Relaxed surfaces of Ba3AlO3NHF (P212121)

Miller indices refer to the conventional cell with roughly a = 10.5 Å, b = 8.3 Å, c = 7.3 Å. A slab's termination, or an adsorbate's site, needn't be the most stable one. Unless it was free, the lattice is the bulk crystal's, which may come from another functional.

A (010) slab (8 Al, 24 Ba, 8 F, 8 H, 8 N and 24 O atoms), relaxed in r2SCAN+rVV10:
80
Lattice="7.0964 0 0 0 10.5415 0 0 0 32.2572" pbc="T T F"
H 2.363 6.115 7.62
Ba 4.508 3.417 8.145
Ba 2.745 8.915 8.145
N 3.161 5.792 8.164
O 4.051 0.602 8.386
Al 4.049 6.305 9.699
Al 3.057 1.061 9.781
O 2.733 2.811 9.814
Ba 1.008 4.886 9.815
O 5.448 5.216 9.757
O 4.376 8.06 9.819
O 1.652 10.522 9.815
Ba 6.116 10.07 9.859
F 0.736 7.7 9.988
F 6.303 2.314 10.115
O 3.234 5.974 11.276
N 3.82 0.652 11.434
H 4.792 0.942 11.552
Ba 4.589 3.605 11.744
Ba 2.516 8.713 11.753
Ba 6.048 7.033 12.114
Ba 1.038 1.624 12.168
H 1.382 4.272 12.289
N 0.416 4.567 12.435
O 6.694 9.819 12.464
Ba 2.577 5.758 13.949
Al 6.688 4.183 14.044
O 5.22 5.177 13.956
O 0.826 7.719 13.958
F 4.194 8.135 14.003
Al 0.384 9.439 14.007
Ba 4.494 0.464 14.063
O 6.242 2.463 14.075
F 2.876 2.886 14.057
O 1.851 10.427 14.1
O 0.361 4.556 15.585
N 6.7 9.787 15.64
H 5.707 9.671 15.831
Ba 1.015 1.77 15.915
Ba 5.998 6.921 15.864
Ba 4.563 3.501 16.342
H 2.159 6.141 16.426
Ba 2.45 8.891 16.393
N 3.152 6.025 16.618
O 3.909 0.714 16.672
Al 3.14 1.087 18.213
F 6.424 2.385 18.2
O 2.694 2.808 18.182
Ba 0.946 4.806 18.194
O 5.399 5.385 18.157
Al 3.932 6.373 18.25
O 1.672 0.094 18.301
F 0.646 7.677 18.254
O 4.374 8.094 18.299
Ba 6.126 10.054 18.308
N 3.964 0.703 19.822
O 3.146 5.994 19.793
H 4.93 0.999 19.968
Ba 4.586 3.647 20.089
Ba 2.5 8.779 20.144
Ba 1.041 1.666 20.513
Ba 6.064 7.099 20.505
H 1.243 4.328 20.706
N 0.272 4.619 20.823
O 6.782 9.838 20.981
F 2.754 2.957 22.142
F 4.284 8.112 22.27
Ba 4.556 0.385 22.442
O 6.281 2.46 22.443
O 5.2 5.29 22.443
Ba 2.568 5.743 22.398
O 0.828 7.753 22.438
O 1.9 0.054 22.5
Al 6.605 4.209 22.476
Al 0.501 9.507 22.558
O 0.503 4.668 23.871
Ba 0.96 1.854 24.112
Ba 6.293 6.897 24.112
N 6.71 10.02 24.094
H 5.912 9.698 24.637

A (011) slab (8 Al, 24 Ba, 8 F, 8 H, 8 N and 24 O atoms), relaxed in r2SCAN+rVV10:
80
Lattice="10.5415 0 0 0 11.0226 0 0 0 25.6844" pbc="T T F"
F 3.092 4.833 8.136
Ba 3.469 2.194 8.233
Ba 1.718 7.61 8.222
Ba 5.631 5.565 8.271
H 4.414 8.822 8.305
F 2.094 10.245 8.257
Ba 10.101 10.977 8.368
N 4.531 7.882 8.687
O 5.222 0.318 8.799
O 0.714 2.233 8.827
O 10.528 5.781 8.829
N 6.02 3.059 9.288
O 9.826 8.539 9.334
O 8.087 0.841 9.531
O 7.678 6.539 9.459
Ba 9.057 3.672 9.61
Al 6.367 1.285 9.725
Al 9.42 6.843 9.699
Ba 6.987 9.181 9.674
H 6.322 3.754 9.977
H 1.007 10.387 10.331
Al 4.192 7.416 10.44
Al 1.099 1.821 10.487
Ba 1.799 4.947 10.578
Ba 3.622 10.507 10.609
O 2.827 2.149 10.743
O 4.631 5.736 10.777
O 2.46 7.604 10.778
N 0.67 0.098 10.953
O 6.03 0.766 11.422
N 9.789 6.162 11.416
O 5.162 8.419 11.524
O 0.12 2.804 11.576
Ba 8.718 0.84 12.131
Ba 4.862 3.264 12.067
Ba 6.929 6.381 12.091
Ba 0.444 8.676 12.128
H 9.535 6.633 12.286
F 8.13 9.029 12.286
F 7.682 3.487 12.369
F 2.411 4.309 13.316
H 4.264 1.162 13.398
F 2.859 9.789 13.398
Ba 1.658 1.414 13.593
Ba 10.133 4.531 13.617
Ba 3.447 6.956 13.553
Ba 5.715 10.142 13.557
O 5.391 4.991 14.108
O 10.432 10.399 14.16
N 4.518 1.634 14.268
O 0.76 7.03 14.263
N 5.94 7.698 14.732
O 7.73 0.192 14.907
O 9.902 2.059 14.907
O 8.097 5.646 14.941
Ba 7.07 2.849 15.107
Ba 8.893 8.311 15.075
Al 9.462 0.38 15.245
Al 6.369 5.975 15.197
H 6.278 8.432 15.354
H 1.051 4.042 15.708
Al 4.149 0.953 15.986
Al 1.097 6.511 15.959
Ba 1.716 9.637 16.01
Ba 3.786 4.123 16.075
O 2.407 1.257 16.226
O 2.816 6.955 16.154
N 0.749 4.737 16.397
O 4.555 10.279 16.351
O 5.258 2.014 16.856
O 5.985 5.562 16.857
O 10.493 7.478 16.886
N 9.802 10.936 16.997
Ba 4.83 7.841 17.316
Ba 0.36 2.23 17.414
F 7.364 8.573 17.427
H 9.685 9.996 17.379
Ba 6.989 0.185 17.462
F 8.363 2.963 17.548
Ba 8.74 5.602 17.451

A (201) slab (12 Al, 36 Ba, 12 F, 12 H, 12 N and 36 O atoms), relaxed in r2SCAN+rVV10:
120
Lattice="8.4343 0 0 0 17.6794 0 0 0 28.4488" pbc="T T F"
O 6.478 16.547 8.025
O 2.034 1.714 8.2
F 6.295 1.886 8.273
Ba 8.236 3.705 8.288
Ba 4.447 3.75 8.449
H 7.734 7.209 8.379
Ba 4.316 17.558 8.645
H 4.622 14.176 8.833
N 7.836 6.329 8.895
Ba 2.168 6.84 8.883
Ba 0.157 17.579 8.873
H 0.312 11.485 9.286
O 4.628 6.184 9.421
F 6.34 9.561 9.478
Al 6.437 15.597 9.507
O 2.079 4.208 9.598
O 2.219 9.072 9.719
N 4.818 14.703 9.695
Al 2.069 2.42 9.821
Al 6.326 5.98 9.926
O 8.038 14.956 9.88
Ba 2.041 13.879 9.987
O 6.445 4.19 10.072
Ba 6.213 12.154 10.152
N 0.565 11.549 10.28
Al 2.151 10.629 10.538
O 3.646 11.564 10.479
O 0.515 2.08 10.591
N 3.726 2.145 10.588
F 2.276 16.793 10.604
O 6.241 16.928 10.749
H 3.881 1.217 10.982
Ba 4.535 8.691 11.068
Ba 8.19 8.755 11.099
Ba 6.357 1.76 11.351
O 6.434 6.649 11.577
F 1.997 6.685 11.593
Ba 0.221 4.66 11.791
Ba 4.034 4.781 11.885
O 6.312 10.536 12.228
O 2.021 10.172 12.273
Ba 4.481 15.716 12.346
Ba 8.194 15.803 12.406
O 2.024 13.865 12.497
F 6.383 13.647 12.599
Ba 2.208 1.028 12.951
H 8.134 1.634 13.128
Ba 3.941 11.793 13.061
Ba 0.205 11.909 13.07
F 6.322 3.784 13.25
O 2.153 3.627 13.413
O 4.788 0.748 13.51
N 7.934 0.728 13.548
H 0.343 6.541 13.754
Al 6.356 9.861 13.858
N 4.725 9.008 13.991
O 2.154 16.295 14.041
Ba 2.073 8.329 14.128
O 7.875 8.984 14.063
Al 2.082 14.535 14.144
Al 6.299 0.296 14.304
Ba 6.29 6.502 14.32
O 3.658 5.847 14.386
O 6.371 16.215 14.408
N 0.508 5.823 14.458
Al 2.139 4.97 14.591
H 4.56 8.29 14.695
O 0.571 14.083 14.939
N 3.717 14.103 14.901
O 6.37 11.203 15.036
F 2.104 11.047 15.198
H 3.916 13.197 15.321
Ba 4.422 2.922 15.379
Ba 8.158 3.038 15.387
Ba 6.425 13.803 15.498
F 2.166 1.184 15.85
O 6.241 0.966 15.952
Ba 3.977 16.707 16.043
Ba 0.264 16.795 16.103
O 2.095 4.295 16.221
O 6.238 4.659 16.176
Ba 8.252 10.05 16.564
Ba 4.439 10.171 16.658
F 6.214 8.146 16.855
O 2.217 8.182 16.872
Ba 2.14 13.071 17.097
Ba 3.973 6.076 17.35
Ba 0.318 6.14 17.381
H 8.098 13.614 17.466
O 2.024 15.582 17.7
F 6.493 15.717 17.844
Al 6.368 4.202 17.91
N 7.943 12.686 17.86
O 4.732 12.751 17.858
O 7.863 3.267 17.97
N 4.782 3.282 18.169
Ba 1.995 2.676 18.297
O 2.227 10.641 18.377
Ba 6.258 0.952 18.462
Al 2.109 8.851 18.523
Al 6.286 12.411 18.627
O 3.821 17.554 18.569
O 6.436 5.758 18.73
N 0.601 0.128 18.754
O 6.296 10.623 18.851
Al 2.22 16.913 18.942
F 2.123 5.27 18.971
O 0.411 8.647 19.027
H 4.529 3.345 19.163
H 0.405 0.655 19.616
Ba 6.385 7.991 19.566
N 3.619 8.502 19.553
Ba 4.374 14.931 19.575
Ba 0.098 14.953 19.804
Ba 0.23 11.081 20
H 3.517 7.622 20.07
Ba 4.019 11.126 20.16
F 2.078 12.945 20.175
O 6.251 13.117 20.249
O 2.26 15.963 20.424

A (021) slab (12 Al, 36 Ba, 12 F, 12 H, 12 N and 36 O atoms), relaxed in r2SCAN+rVV10 with the first 58 atoms held:
120
Lattice="10.5415 0 0 0 16.5098 0 0 0 29.2643" pbc="T T F"
Ba 8.768 0.983 12.215
F 2.396 4.722 12.18
O 0.712 7.649 12.173
Ba 10.076 4.927 12.424
O 2.447 13.081 12.366
N 6.028 8.318 12.473
O 5.383 5.597 12.649
Ba 8.9 9.043 12.665
H 6.181 9.263 12.822
O 5.159 14.046 12.765
Ba 1.773 10.532 12.984
O 4.559 11.281 13.006
Ba 0.465 14.564 13.245
H 4.361 1.732 13.252
O 8.095 6.408 13.307
F 8.145 14.876 13.309
Ba 1.641 1.975 13.371
Al 6.374 6.812 13.475
N 9.784 11.865 13.451
N 4.513 2.491 13.915
Al 1.104 7.543 13.891
Ba 6.912 12.38 13.995
O 2.824 7.947 14.059
H 9.631 12.624 14.114
F 2.874 15.989 14.057
Ba 5.736 16.301 14.12
O 9.829 3.074 14.36
Ba 7.044 3.823 14.382
H 0.91 5.092 14.543
O 10.43 0.31 14.601
Ba 3.629 5.313 14.701
O 0.112 8.758 14.716
N 0.757 6.037 14.893
Ba 4.806 9.428 14.942
O 7.717 1.275 14.999
O 5.983 6.707 15.193
F 7.667 9.633 15.186
Ba 3.498 13.372 15.151
Al 9.438 1.616 15.274
Al 4.167 2.33 15.717
Ba 8.768 7.084 15.84
F 2.396 10.822 15.805
O 0.712 13.749 15.798
O 2.447 2.671 15.992
Ba 10.076 11.028 16.049
N 6.028 14.419 16.098
O 5.383 11.698 16.275
Ba 8.9 15.143 16.29
O 5.159 3.636 16.39
H 6.181 15.364 16.448
Ba 1.773 0.123 16.61
O 4.559 0.872 16.631
Ba 0.465 4.154 16.871
F 8.145 4.467 16.934
H 4.361 7.832 16.877
O 8.095 12.508 16.932
Ba 1.641 8.076 16.996
N 9.784 1.455 17.076
Ba 3.615 1.029 8.117
O 0.617 1.329 8.574
H 6.142 3.214 8.824
N 5.891 2.229 8.85
Ba 10.146 15.464 8.987
Ba 8.929 2.652 9.05
F 2.113 14.729 9.076
O 5.234 15.99 9.226
H 4.387 13.394 9.62
O 8.092 0.32 9.681
Al 6.347 0.719 9.814
Ba 1.721 12.196 9.897
Al 1.134 1.538 10.255
N 4.534 12.632 10.284
O 2.882 1.745 10.429
F 3.087 9.717 10.624
Ba 5.653 10.321 10.625
O 9.759 13.561 10.731
Ba 6.976 14.202 10.782
O 0.039 2.7 11.01
O 10.523 10.804 11.039
H 1.07 15.63 10.983
Ba 3.611 15.752 11.225
N 0.689 0.019 11.274
Ba 4.894 3.359 11.361
F 7.788 3.4 11.53
O 7.656 11.674 11.47
O 6.041 0.682 11.58
Ba 3.365 7.252 11.64
Al 9.409 12.035 11.597
Al 4.168 12.75 12.089
Al 6.38 12.921 17.069
Ba 7.023 1.982 17.46
N 4.573 8.592 17.523
F 2.882 5.783 17.621
Al 1.088 13.654 17.576
O 2.824 14.104 17.626
Ba 5.708 5.857 17.758
H 9.689 0.885 17.909
Ba 7.111 9.9 17.962
O 9.86 8.984 18.106
H 1.098 11.205 18.103
O 0.052 6.301 18.287
O 10.499 14.812 18.265
Ba 3.779 11.468 18.421
N 0.747 12.074 18.518
Ba 4.807 15.351 18.472
F 7.325 16.076 18.493
O 7.707 7.322 18.688
O 5.94 13.057 18.759
Al 9.455 7.45 18.986
Al 4.199 8.443 19.332
Ba 8.743 13.28 19.334
O 2.445 8.734 19.545
O 5.29 9.693 19.918
Ba 1.948 6.333 20.09
O 4.616 6.898 20.095
F 8.347 10.813 20.242
Ba 0.282 10.017 20.295
N 9.824 7.654 20.812
Ba 6.846 8.075 20.995
H 9.646 6.798 21.348

A (010) slab (12 Al, 36 Ba, 12 F, 12 H, 12 N and 36 O atoms), relaxed in r2SCAN+rVV10 with the first 50 atoms held:
120
Lattice="7.0964 0 0 0 10.5415 0 0 0 40.6915" pbc="T T F"
O 0.367 4.559 15.559
N 6.734 9.784 15.643
Ba 6.013 6.912 15.848
H 5.743 9.631 15.825
Ba 1.021 1.773 15.923
Ba 4.57 3.498 16.334
H 2.195 6.181 16.432
Ba 2.465 8.9 16.409
N 3.186 6.028 16.614
O 3.915 0.712 16.698
Al 3.128 1.104 18.229
F 6.427 2.396 18.2
O 2.694 2.824 18.167
Ba 0.97 4.806 18.169
O 5.435 5.383 18.156
Al 3.968 6.374 18.245
O 1.661 0.112 18.318
F 0.669 7.667 18.275
O 4.402 8.095 18.307
Ba 6.126 10.076 18.305
O 3.182 5.983 19.776
N 3.91 0.757 19.86
H 4.902 0.91 20.043
Ba 4.632 3.629 20.065
Ba 2.527 8.768 20.14
Ba 1.083 1.641 20.627
H 1.353 4.361 20.649
Ba 6.075 7.044 20.551
N 0.362 4.513 20.831
O 6.73 9.829 20.915
O 5.21 5.159 22.373
Ba 2.578 5.736 22.387
O 0.854 7.717 22.385
F 4.217 8.145 22.417
Al 0.42 9.438 22.446
Ba 4.519 0.465 22.522
O 6.243 2.447 22.524
F 2.879 2.874 22.492
Al 6.676 4.167 22.462
O 1.887 10.43 22.535
O 0.367 4.559 23.993
N 6.734 9.784 24.077
Ba 6.013 6.912 24.282
H 5.743 9.631 24.26
Ba 1.021 1.773 24.357
Ba 4.57 3.498 24.769
Ba 2.465 8.9 24.844
H 2.195 6.181 24.866
N 3.186 6.028 25.048
O 3.915 0.712 25.132
H 2.373 6.116 7.618
Ba 4.523 3.416 8.139
Ba 2.762 8.914 8.145
N 3.176 5.796 8.156
O 4.071 0.6 8.387
O 5.462 5.215 9.748
Al 4.063 6.304 9.693
Al 3.077 1.06 9.783
O 2.751 2.809 9.81
Ba 1.021 4.883 9.806
O 4.395 8.058 9.819
O 1.672 10.521 9.817
Ba 6.135 10.071 9.859
F 0.755 7.701 9.982
F 6.32 2.314 10.104
O 3.246 5.972 11.269
N 3.841 0.653 11.437
H 4.814 0.942 11.558
Ba 4.602 3.602 11.735
Ba 2.535 8.71 11.752
Ba 6.064 7.033 12.104
Ba 1.055 1.619 12.171
H 1.392 4.27 12.275
N 0.425 4.561 12.42
O 6.717 9.819 12.465
O 5.227 5.172 13.939
Ba 2.586 5.752 13.946
O 0.844 7.713 13.949
Al 6.693 4.177 14.025
F 4.217 8.135 13.999
Al 0.409 9.435 14.006
Ba 4.511 0.457 14.072
O 6.249 2.457 14.067
F 2.886 2.881 14.066
O 1.875 10.424 14.103
F 6.435 2.39 26.625
O 2.701 2.814 26.624
Ba 0.962 4.814 26.619
O 5.424 5.388 26.589
Al 3.145 1.093 26.666
Al 3.958 6.377 26.686
F 0.668 7.677 26.693
O 4.392 8.099 26.743
Ba 6.134 10.06 26.746
O 1.679 0.099 26.753
O 3.169 5.994 28.227
N 3.973 0.71 28.271
H 4.94 1.001 28.416
Ba 4.604 3.652 28.521
Ba 2.516 8.779 28.587
Ba 6.084 7.102 28.939
Ba 1.054 1.669 28.957
H 1.265 4.329 29.134
N 0.293 4.618 29.255
O 6.794 9.841 29.423
F 2.772 2.957 30.588
F 4.303 8.112 30.709
Ba 2.587 5.741 30.833
O 1.914 0.056 30.943
Ba 4.569 0.388 30.885
O 6.299 2.462 30.882
Al 6.625 4.211 30.908
O 5.22 5.291 30.875
O 0.847 7.754 30.873
Al 0.514 9.508 30.998
O 0.523 4.671 32.305
Ba 6.31 6.898 32.547
N 6.724 10.016 32.535
Ba 0.975 1.855 32.552
H 5.922 9.697 33.073

A (011) slab (12 Al, 36 Ba, 12 F, 12 H, 12 N and 36 O atoms), relaxed in r2SCAN+rVV10 with the first 54 atoms held:
120
Lattice="10.5415 0 0 0 11.0226 0 0 0 31.1145" pbc="T T F"
Ba 8.768 0.815 12.134
Ba 4.806 3.325 12.056
Ba 6.912 6.424 12.133
Ba 0.465 8.733 12.143
H 9.631 6.615 12.325
F 8.145 9.007 12.306
F 7.667 3.438 12.354
F 2.396 4.357 13.33
H 4.361 1.181 13.359
F 2.874 9.811 13.378
Ba 5.736 10.086 13.541
Ba 1.641 1.372 13.551
Ba 10.076 4.471 13.628
Ba 3.498 6.981 13.551
O 5.383 5.029 14.061
N 4.513 1.68 14.235
O 10.43 10.417 14.166
O 0.712 7.124 14.286
O 9.829 2.085 14.847
N 6.028 7.657 14.789
O 7.717 0.175 14.859
O 8.095 5.579 14.949
Ba 7.044 2.784 15.114
Al 9.438 0.407 15.23
Al 6.374 5.905 15.241
Ba 8.9 8.278 15.209
H 6.181 8.435 15.431
H 0.91 3.929 15.684
Al 4.167 0.935 15.884
Ba 3.629 4.086 15.905
Al 1.104 6.459 15.874
Ba 1.773 9.58 16.001
O 2.824 6.785 16.166
O 2.447 1.167 16.256
N 0.757 4.707 16.325
O 4.559 10.28 16.268
O 5.983 5.241 16.829
O 5.159 1.948 16.949
N 9.784 10.685 16.879
O 0.112 7.335 17.053
Ba 4.806 7.894 17.486
Ba 0.465 2.279 17.573
Ba 8.768 5.384 17.564
Ba 6.912 10.992 17.563
F 8.145 2.553 17.736
H 9.631 0.161 17.755
F 7.667 8.007 17.784
F 2.874 3.357 18.808
H 4.361 5.75 18.789
F 2.396 8.926 18.76
Ba 3.498 0.527 18.981
Ba 5.736 3.632 18.971
Ba 1.641 5.941 18.982
Ba 10.076 9.04 19.058
F 3.094 4.86 8.137
Ba 3.482 2.225 8.225
Ba 1.709 7.629 8.227
F 2.087 10.262 8.243
Ba 5.639 5.583 8.294
H 4.419 8.841 8.302
Ba 10.095 10.998 8.36
N 4.54 7.908 8.698
O 5.226 0.35 8.786
O 0.705 2.253 8.813
O 10.52 5.81 8.832
N 6.018 3.076 9.316
O 9.82 8.563 9.354
O 8.089 0.856 9.539
O 7.678 6.559 9.488
Ba 9.04 3.689 9.638
Al 6.368 1.297 9.742
Al 9.421 6.864 9.728
Ba 6.997 9.195 9.686
H 6.332 3.763 10.007
H 1.022 10.401 10.318
Al 4.182 7.433 10.441
Al 1.105 1.84 10.465
Ba 1.77 4.976 10.58
Ba 3.638 10.526 10.584
O 2.828 2.17 10.727
O 4.609 5.755 10.787
O 2.455 7.631 10.778
N 0.694 0.116 10.941
O 6.016 0.734 11.422
N 9.806 6.16 11.429
O 5.152 8.416 11.546
O 0.133 2.803 11.576
O 5.403 9.562 19.538
O 10.423 3.949 19.569
O 0.746 0.608 19.693
N 4.535 6.205 19.685
N 5.965 1.226 20.173
O 7.725 4.733 20.336
O 9.88 6.609 20.328
O 8.099 10.194 20.388
Ba 8.909 1.838 20.53
Ba 7.041 7.388 20.535
Al 6.376 10.524 20.649
Al 9.453 4.932 20.673
H 6.293 1.963 20.796
H 1.062 8.601 21.107
Al 1.097 0.045 21.372
Ba 1.726 3.169 21.429
Al 4.15 5.501 21.386
Ba 3.769 8.675 21.476
O 2.818 0.486 21.576
O 2.407 5.805 21.626
O 4.549 3.801 21.76
N 0.748 9.289 21.799
O 10.497 0.992 22.328
O 5.249 6.555 22.283
O 5.976 10.112 22.301
N 9.811 4.456 22.416
Ba 4.824 1.366 22.755
H 9.69 3.523 22.813
Ba 0.368 6.781 22.82
F 7.358 2.102 22.872
Ba 6.98 4.736 22.887
Ba 8.753 10.139 22.889
F 8.365 7.504 22.978
